Relaxed structures from a DFT study of NiCp2 adsorbed on bare Cu(111)

They can include metastable forms and reference structures, such as a clean host or a free molecule. Learned potentials proposed many of the starting structures, and made any amorphous part.

A slab (C10Cu64H10Ni, net moment 1.6 μB), relaxed in r2SCAN+rVV10 with the first 32 atoms held:
85
Lattice="10.07 0 0 -5.035 8.7209 0 0 0 27" pbc="T T F"
Cu 0 1.454 5
Cu 2.518 1.454 5
Cu 5.035 1.454 5
Cu 7.553 1.454 5
Cu -1.259 3.634 5
Cu 1.259 3.634 5
Cu 3.776 3.634 5
Cu 6.294 3.634 5
Cu -2.518 5.814 5
Cu 0 5.814 5
Cu 2.518 5.814 5
Cu 5.035 5.814 5
Cu -3.776 7.994 5
Cu -1.259 7.994 5
Cu 1.259 7.994 5
Cu 3.776 7.994 5
Cu 1.259 0.727 7.056
Cu 3.776 0.727 7.056
Cu 6.294 0.727 7.056
Cu 8.811 0.727 7.056
Cu 0 2.907 7.056
Cu 2.518 2.907 7.056
Cu 5.035 2.907 7.056
Cu 7.553 2.907 7.056
Cu -1.259 5.087 7.056
Cu 1.259 5.087 7.056
Cu 3.776 5.087 7.056
Cu 6.294 5.087 7.056
Cu -2.518 7.267 7.056
Cu 0 7.267 7.056
Cu 2.518 7.267 7.056
Cu 5.035 7.267 7.056
Cu 2.478 0.022 9.095
Cu 4.995 0.025 9.1
Cu 7.515 0.027 9.1
Cu 10.033 0.021 9.094
Cu 1.221 2.206 9.088
Cu 3.741 2.2 9.098
Cu 6.257 2.202 9.135
Cu 8.769 2.199 9.101
Cu -0.038 4.383 9.092
Cu 2.477 4.384 9.09
Cu 5 4.381 9.098
Cu 7.511 4.383 9.101
Cu -1.294 6.561 9.093
Cu 1.221 6.562 9.092
Cu 3.735 6.56 9.089
Cu 6.255 6.564 9.096
Cu -0.034 1.479 11.12
Cu 2.455 1.479 11.121
Cu 4.963 1.471 11.147
Cu -1.296 3.67 11.111
Cu 1.209 3.663 11.131
Cu 3.713 3.67 11.107
Cu 6.242 3.689 11.149
Cu -0.048 5.841 11.132
Cu 2.468 5.842 11.132
Cu -2.564 5.856 11.122
Cu 4.981 5.856 11.121
Cu -3.826 8.023 11.137
Cu -1.318 8.015 11.123
Cu 1.209 8.008 11.11
Cu 3.737 8.011 11.12
Cu 7.528 1.467 11.158
C 7.292 1.549 13.748
C 5.957 1.039 13.768
H 8.197 0.961 13.801
H 3.982 2.09 13.841
C 5.059 2.146 13.784
C 7.215 2.975 13.766
C 5.838 3.345 13.781
H -2.016 3.655 13.801
H 5.452 4.352 13.842
H 0.645 8.716 13.805
Ni 6.284 2.203 15.563
C 6.083 1.004 17.337
H 8.314 1.11 17.297
C 7.364 1.621 17.328
H 4.031 1.886 17.348
C 7.173 3.03 17.339
H -2.118 3.775 17.319
H 0.855 8.663 17.317
C 5.101 2.031 17.355
C 5.774 3.283 17.356
H 5.305 4.255 17.35

A slab (C10Cu64H10Ni, net moment 1.4 μB), relaxed in r2SCAN+rVV10 with the first 32 atoms held:
85
Lattice="10.07 0 0 -5.035 8.7209 0 0 0 27" pbc="T T F"
Cu 0 1.454 5
Cu 2.518 1.454 5
Cu 5.035 1.454 5
Cu 7.553 1.454 5
Cu -1.259 3.634 5
Cu 1.259 3.634 5
Cu 3.776 3.634 5
Cu 6.294 3.634 5
Cu -2.518 5.814 5
Cu 0 5.814 5
Cu 2.518 5.814 5
Cu 5.035 5.814 5
Cu -3.776 7.994 5
Cu -1.259 7.994 5
Cu 1.259 7.994 5
Cu 3.776 7.994 5
Cu 1.259 0.727 7.056
Cu 3.776 0.727 7.056
Cu 6.294 0.727 7.056
Cu 8.811 0.727 7.056
Cu 0 2.907 7.056
Cu 2.518 2.907 7.056
Cu 5.035 2.907 7.056
Cu 7.553 2.907 7.056
Cu -1.259 5.087 7.056
Cu 1.259 5.087 7.056
Cu 3.776 5.087 7.056
Cu 6.294 5.087 7.056
Cu -2.518 7.267 7.056
Cu 0 7.267 7.056
Cu 2.518 7.267 7.056
Cu 5.035 7.267 7.056
Cu 2.482 0.029 9.086
Cu 5.001 0.048 9.112
Cu 7.518 0.028 9.088
Cu 10.035 0.025 9.093
Cu 1.224 2.206 9.094
Cu 3.754 2.2 9.13
Cu 6.249 2.197 9.124
Cu 8.775 2.203 9.095
Cu -0.034 4.377 9.091
Cu 2.503 4.365 9.119
Cu 5.002 4.371 9.12
Cu 7.499 4.366 9.116
Cu -1.287 6.555 9.073
Cu 1.22 6.556 9.077
Cu 3.737 6.563 9.085
Cu 6.26 6.562 9.086
Cu -0.044 1.484 11.133
Cu 2.453 1.482 11.112
Cu 7.525 1.478 11.13
Cu -1.293 3.658 11.123
Cu 1.215 3.662 11.133
Cu -2.553 5.85 11.091
Cu -0.045 5.838 11.118
Cu 2.463 5.842 11.103
Cu 4.987 5.872 11.079
Cu -3.822 8.033 11.121
Cu -1.321 8.001 11.068
Cu 1.234 8 11.079
Cu 3.731 8.031 11.12
Cu 6.247 3.641 11.207
Cu 3.744 3.651 11.229
Cu 4.997 1.5 11.255
H 4.812 0.122 12.913
H 6.803 5.014 13.109
H 4.112 5.452 13.08
C 4.856 0.936 13.638
Ni 5.086 3.073 13.556
H 2.691 1.429 13.948
C 4.702 5.12 13.933
C 6.125 4.899 13.952
H 7.03 0.971 14.165
C 3.718 1.539 14.266
C 6.022 1.288 14.386
C 6.554 5.059 15.302
C 4.309 5.406 15.278
C 4.19 2.255 15.384
C 5.601 2.099 15.459
H -2.497 4.945 15.644
H 3.295 5.605 15.595
H 3.589 2.849 16.054
C 5.442 5.372 16.092
H 6.241 2.556 16.195
H 5.454 5.524 17.163

A slab (C10Cu64H10Ni, net moment 1.4 μB), relaxed in rev-vdW-DF2 with the first 32 atoms held:
85
Lattice="10.204 0 0 -5.102 8.8369 0 0 0 27.3591" pbc="T T F"
Cu 0 1.473 5.066
Cu 2.551 1.473 5.066
Cu 5.102 1.473 5.066
Cu 7.653 1.473 5.066
Cu -1.276 3.682 5.066
Cu 1.276 3.682 5.066
Cu 3.826 3.682 5.066
Cu 6.378 3.682 5.066
Cu -2.551 5.891 5.066
Cu 0 5.891 5.066
Cu 2.551 5.891 5.066
Cu 5.102 5.891 5.066
Cu -3.826 8.1 5.066
Cu -1.276 8.1 5.066
Cu 1.276 8.1 5.066
Cu 3.826 8.1 5.066
Cu 1.276 0.737 7.15
Cu 3.826 0.737 7.15
Cu 6.378 0.737 7.15
Cu 8.928 0.737 7.15
Cu 0 2.946 7.15
Cu 2.551 2.946 7.15
Cu 5.102 2.946 7.15
Cu 7.653 2.946 7.15
Cu -1.276 5.155 7.15
Cu 1.276 5.155 7.15
Cu 3.826 5.155 7.15
Cu 6.378 5.155 7.15
Cu -2.551 7.364 7.15
Cu 0 7.364 7.15
Cu 2.552 7.364 7.15
Cu 5.102 7.364 7.15
Cu 2.516 0.02 9.216
Cu 5.066 0.022 9.217
Cu 7.62 0.024 9.217
Cu 10.171 0.019 9.213
Cu 1.243 2.232 9.21
Cu 3.795 2.228 9.215
Cu 6.346 2.228 9.246
Cu 8.892 2.226 9.217
Cu -0.033 4.439 9.212
Cu 2.515 4.44 9.21
Cu 5.071 4.437 9.215
Cu 7.616 4.439 9.217
Cu -1.308 6.647 9.214
Cu 1.242 6.647 9.212
Cu 3.79 6.645 9.21
Cu 6.343 6.649 9.215
Cu -0.028 1.495 11.27
Cu 2.5 1.496 11.274
Cu 5.041 1.489 11.29
Cu 7.637 1.484 11.3
Cu -1.308 3.713 11.26
Cu 1.233 3.708 11.282
Cu 3.773 3.713 11.258
Cu 6.334 3.727 11.29
Cu -2.591 5.926 11.273
Cu -0.04 5.915 11.282
Cu 2.509 5.916 11.282
Cu 5.057 5.925 11.273
Cu -3.868 8.125 11.287
Cu -1.325 8.119 11.275
Cu 1.233 8.115 11.261
Cu 3.794 8.115 11.271
C 6.23 1.005 13.994
H 8.474 1.184 14.02
C 7.501 1.667 13.967
C 5.206 2.006 14.002
C 7.26 3.08 13.983
C 5.845 3.291 13.997
H -2.182 3.856 14.016
H 0.969 8.766 14.03
H 4.136 1.825 14.061
H 5.342 4.254 14.05
Ni 6.418 2.21 15.776
H 8.552 1.303 17.52
C 7.554 1.732 17.545
C 7.239 3.124 17.548
H -2.248 3.941 17.526
H 1.125 8.757 17.547
C 6.327 1.003 17.559
H 4.194 1.705 17.573
C 5.254 1.945 17.573
C 5.818 3.256 17.567
H 5.263 4.19 17.56

A slab (C10Cu64H10Ni, net moment 1.7 μB), relaxed in vdW-DF2 with the first 32 atoms held:
85
Lattice="10.6168 0 0 -5.3084 9.1944 0 0 0 28.4661" pbc="T T F"
Cu 0 1.533 5.271
Cu 2.655 1.533 5.271
Cu 5.308 1.533 5.271
Cu 7.963 1.533 5.271
Cu -1.327 3.831 5.271
Cu 1.327 3.831 5.271
Cu 3.981 3.831 5.271
Cu 6.636 3.831 5.271
Cu -2.655 6.13 5.271
Cu 0 6.13 5.271
Cu 2.655 6.13 5.271
Cu 5.308 6.13 5.271
Cu -3.981 8.428 5.271
Cu -1.327 8.428 5.271
Cu 1.327 8.428 5.271
Cu 3.981 8.428 5.271
Cu 1.327 0.766 7.439
Cu 3.981 0.766 7.439
Cu 6.636 0.766 7.439
Cu 9.289 0.766 7.439
Cu 0 3.065 7.439
Cu 2.655 3.065 7.439
Cu 5.308 3.065 7.439
Cu 7.963 3.065 7.439
Cu -1.327 5.363 7.439
Cu 1.327 5.363 7.439
Cu 3.981 5.363 7.439
Cu 6.636 5.363 7.439
Cu -2.655 7.662 7.439
Cu 0 7.662 7.439
Cu 2.655 7.662 7.439
Cu 5.308 7.662 7.439
Cu 2.63 0.013 9.589
Cu 5.284 0.011 9.587
Cu 7.941 0.012 9.586
Cu 10.595 0.012 9.587
Cu 1.305 2.313 9.586
Cu 3.958 2.312 9.587
Cu 6.613 2.312 9.599
Cu 9.268 2.311 9.587
Cu -0.022 4.611 9.588
Cu 2.63 4.611 9.587
Cu 5.285 4.611 9.587
Cu 7.94 4.612 9.588
Cu -1.35 6.908 9.588
Cu 1.304 6.907 9.587
Cu 3.957 6.907 9.586
Cu 6.612 6.91 9.589
Cu -0.016 1.543 11.742
Cu 2.628 1.545 11.745
Cu 5.277 1.54 11.735
Cu 7.953 1.536 11.735
Cu -1.345 3.845 11.735
Cu 1.304 3.843 11.749
Cu 3.954 3.846 11.736
Cu 6.611 3.856 11.737
Cu -2.676 6.146 11.744
Cu -0.023 6.141 11.749
Cu 2.631 6.141 11.749
Cu 5.283 6.146 11.745
Cu -1.353 8.438 11.744
Cu 1.304 8.434 11.732
Cu 3.963 8.435 11.742
Cu -4.004 8.441 11.751
H 5.624 0.283 14.988
H 8.303 0.613 14.966
C 6.146 1.227 14.985
C 7.567 1.401 14.97
C 5.541 2.524 15.001
H 4.482 2.729 15.017
C 7.84 2.806 14.982
H -1.799 3.262 14.98
C 6.588 3.501 14.997
H 6.457 4.571 15.015
Ni 6.75 2.273 16.868
H 5.734 0.2 18.727
H 8.395 0.635 18.709
C 6.218 1.163 18.741
C 7.629 1.393 18.731
C 7.846 2.806 18.745
H -1.813 3.301 18.737
C 5.563 2.434 18.761
H 4.497 2.596 18.766
C 6.569 3.45 18.764
H 6.395 4.513 18.772

The free adsorbate (C10H10Ni, net moment 2 μB), relaxed in rev-vdW-DF2:
21
C10H10Ni
Ni 0 0 0
C 2.004 0.735 -0.423
C 2.082 -0.292 0.563
C 1.579 -1.496 -0.013
C 1.19 -1.212 -1.356
C 1.452 0.166 -1.609
H 2.3 1.772 -0.29
H 2.448 -0.175 1.58
H 1.494 -2.457 0.487
H 0.757 -1.92 -2.058
H 1.255 0.694 -2.538
C -2.131 -0.369 -0.225
C -1.866 1.01 -0.472
C -1.318 1.574 0.717
C -1.244 0.543 1.7
C -1.747 -0.658 1.118
H -2.542 -1.079 -0.938
H -2.039 1.536 -1.407
H -1 2.605 0.848
H -0.859 0.65 2.711
H -1.813 -1.626 1.607

The free adsorbate (C10H10Ni, net moment 2 μB), relaxed in vdW-DF2:
21
C10H10Ni
Ni 0 0 0
C 2.085 0.717 -0.45
C 2.162 -0.313 0.539
C 1.659 -1.519 -0.04
C 1.27 -1.236 -1.386
C 1.534 0.146 -1.639
H 2.383 1.745 -0.319
H 2.53 -0.197 1.545
H 1.578 -2.474 0.454
H 0.846 -1.939 -2.084
H 1.344 0.668 -2.563
C -2.213 -0.35 -0.199
C -1.948 1.033 -0.447
C -1.398 1.598 0.746
C -1.323 0.564 1.73
C -1.827 -0.64 1.146
H -2.624 -1.054 -0.904
H -2.126 1.556 -1.372
H -1.088 2.622 0.876
H -0.946 0.672 2.735
H -1.896 -1.599 1.632
